Relaxed structures: I-42m Cu2ZnGeSe4(001) on Pm-3m SrTiO3(100)

1 cell of Cu2ZnGeSe4(001) on 2 of SrTiO3(100), with [100] along [011]; the film is strained by −0.8% and −0.8% in the plane and +1.0% along its normal. The learned potential PET-MAD placed the film on the substrate, for up to three pairs of terminations. DFT then relaxed up to 6 Å on each side of the interface, with the rest of the substrate held and the rest of the film rigid, and the same atoms of each slab alone.

The interface (8 Cu, 4 Ge, 30 O, 16 Se, 10 Sr, 10 Ti and 4 Zn atoms), relaxed in r2SCAN+rVV10:
82
Lattice="3.902 3.902 0 -3.902 3.902 0 0 0 53.76" pbc="T T F"
O 1.948 1.948 6.724
O 1.948 5.85 6.724
Sr -3.898 3.904 6.933
Sr 0.004 3.904 6.933
Ti -1.95 1.952 8.625
Ti 1.952 1.952 8.625
O -0.001 1.949 8.67
O -1.952 3.9 8.669
O 1.95 3.9 8.669
O -0.001 5.851 8.67
O 1.95 1.949 10.636
O 1.95 5.851 10.636
Sr -3.9 3.903 10.678
Sr 0.002 3.903 10.678
Ti -1.951 1.951 12.571
O 0 1.951 12.571
Ti 1.951 1.951 12.571
O -1.951 3.902 12.571
O 1.951 3.902 12.571
O 0 5.853 12.571
Sr 0 0 14.522
O -1.951 1.951 14.522
O 1.951 1.951 14.522
Sr 0 3.902 14.522
Ti -1.951 1.951 16.473
O 0 1.951 16.473
Ti 1.951 1.951 16.473
O -1.951 3.902 16.473
O 1.951 3.902 16.473
O 0 5.853 16.473
Sr 0 0 18.424
O -1.951 1.951 18.424
O 1.951 1.951 18.424
Sr 0 3.902 18.424
O -2.024 3.902 20.346
O 0.015 5.762 20.349
O 0.016 2.042 20.387
Ti 1.919 1.952 20.36
O 2.06 3.903 20.38
Ti 1.913 5.852 20.359
O -1.97 1.993 22.318
O -1.895 5.815 22.317
Sr -0.055 3.905 22.384
Sr 3.891 3.902 22.386
O 1.982 3.902 24.127
O 0.045 1.949 24.206
Ti 1.862 2.004 24.191
O -1.902 3.906 24.231
Ti 1.867 5.801 24.194
O 0.05 5.858 24.305
Cu -1.876 3.906 26.147
Se 1.978 2.117 27.097
Se 2.038 5.699 27.103
Ge 0.059 1.954 28.519
Zn 0.058 5.859 28.535
Se -3.838 3.947 29.98
Se 0.039 3.865 29.976
Cu -1.899 3.906 31.344
Cu 2.001 3.908 31.32
Se -1.932 1.954 32.691
Se -1.862 5.859 32.688
Zn 0.055 1.951 34.141
Ge 0.054 5.855 34.14
Se -3.846 3.868 35.591
Se 0.053 3.939 35.59
Cu -1.897 3.908 36.952
Cu 2.005 3.905 36.952
Se -1.861 1.957 38.312
Se -1.932 5.856 38.315
Ge 0.054 1.953 39.764
Zn 0.055 5.853 39.765
Se -3.849 3.939 41.214
Se 0.056 3.868 41.215
Cu -1.897 3.905 42.576
Cu 2.005 3.908 42.576
Se -1.925 1.945 43.933
Se -1.872 5.869 43.929
Zn 0.055 1.951 45.444
Ge 0.052 5.85 45.374
Se -3.599 3.82 46.858
Se -0.197 3.981 46.861
Cu 2.004 3.9 47.057

The strained slab of I-42m Cu2ZnGeSe4(001) alone (8 Cu, 4 Ge, 16 Se and 4 Zn atoms), relaxed in r2SCAN+rVV10:
32
Lattice="3.902 3.902 0 -3.902 3.902 0 0 0 33.6" pbc="T T F"
Cu -1.909 3.911 6.692
Se 1.918 2.214 6.89
Se 2.072 5.607 6.89
Zn 0.044 5.86 8.319
Ge 0.044 1.959 8.387
Se -3.842 3.933 9.829
Se 0.027 3.885 9.829
Cu -1.907 3.905 11.196
Cu 1.996 3.907 11.165
Se -1.944 1.953 12.542
Se -1.874 5.858 12.539
Zn 0.043 1.95 13.993
Ge 0.042 5.854 13.991
Se -3.858 3.867 15.442
Se 0.04 3.938 15.441
Cu -1.91 3.907 16.804
Cu 1.992 3.904 16.804
Se -1.874 1.956 18.163
Se -1.944 5.855 18.166
Ge 0.042 1.952 19.615
Zn 0.043 5.852 19.616
Se -3.862 3.938 21.065
Se 0.043 3.867 21.066
Cu -1.91 3.904 22.427
Cu 1.992 3.907 22.427
Se -1.937 1.944 23.785
Se -1.884 5.868 23.781
Ge 0.04 5.848 25.226
Zn 0.043 1.95 25.295
Se -3.612 3.818 26.709
Se -0.21 3.979 26.712
Cu 1.991 3.898 26.909

The interface (8 Cu, 4 Ge, 30 O, 16 Se, 10 Sr, 10 Ti and 4 Zn atoms), relaxed in r2SCAN+rVV10:
82
Lattice="3.902 3.902 0 -3.902 3.902 0 0 0 53.76" pbc="T T F"
O 0.046 1.98 6.681
O -1.913 3.937 6.675
O 1.989 3.937 6.675
O 0.046 5.881 6.681
Ti 1.89 1.905 6.769
Ti 1.89 5.806 6.769
Sr -0.035 3.886 8.509
Sr 3.867 3.886 8.509
O -1.932 1.957 8.609
O -1.932 5.859 8.609
Ti 1.908 1.948 10.577
O 0.022 1.952 10.559
O -1.923 3.902 10.56
O 1.979 3.902 10.56
Ti 1.908 5.85 10.577
O 0.022 5.854 10.559
Sr 0 0 12.499
O -1.951 1.951 12.499
O 1.951 1.951 12.499
Sr 0 3.902 12.499
Ti -1.951 1.951 14.45
O 0 1.951 14.45
Ti 1.951 1.951 14.45
O -1.951 3.902 14.45
O 1.951 3.902 14.45
O 0 5.853 14.45
Sr 0 0 16.401
O -1.951 1.951 16.401
O 1.951 1.951 16.401
Sr 0 3.902 16.401
Ti -1.951 1.951 18.352
O 0 1.951 18.352
Ti 1.951 1.951 18.352
O -1.951 3.902 18.352
O 1.951 3.902 18.352
O 0 5.853 18.352
O 1.942 1.947 20.281
O -1.953 1.96 20.308
Sr -3.894 3.9 20.265
Sr 0.006 3.903 20.263
Ti -1.925 1.945 22.245
O 1.938 3.914 22.235
O -0.016 1.935 22.262
O -1.927 3.894 22.265
Ti -1.931 5.854 22.318
O 0.009 5.87 22.256
Sr 0.04 3.919 24.04
Sr -3.85 3.874 24.055
O 1.919 1.983 24.158
O 1.9 5.841 24.256
Cu -1.57 1.878 26.122
Se 2.79 3.728 27.117
Se -1.238 3.987 27.133
Zn 0.763 3.883 28.547
Ge -3.135 3.914 28.594
Se 0.784 1.923 30.039
Se 0.8 5.875 30.013
Cu -1.169 1.949 31.387
Cu -1.148 5.852 31.372
Se -1.127 3.902 32.736
Se 2.705 3.899 32.739
Zn -3.112 3.896 34.19
Ge 0.789 3.898 34.188
Se 0.788 1.982 35.638
Se 0.791 5.813 35.639
Cu -1.162 1.951 37
Cu -1.162 5.85 37
Se -1.197 3.899 38.362
Se 2.776 3.902 38.36
Ge -3.113 3.898 39.812
Zn 0.79 3.896 39.813
Se 0.791 1.911 41.263
Se 0.788 5.884 41.262
Cu -1.162 1.948 42.624
Cu -1.162 5.853 42.624
Se -1.137 3.912 43.977
Se 2.712 3.889 43.981
Ge 0.787 3.892 45.422
Zn -3.112 3.896 45.492
Se 0.538 2.023 46.909
Se 1.038 5.764 46.906
Cu -1.163 5.844 47.105
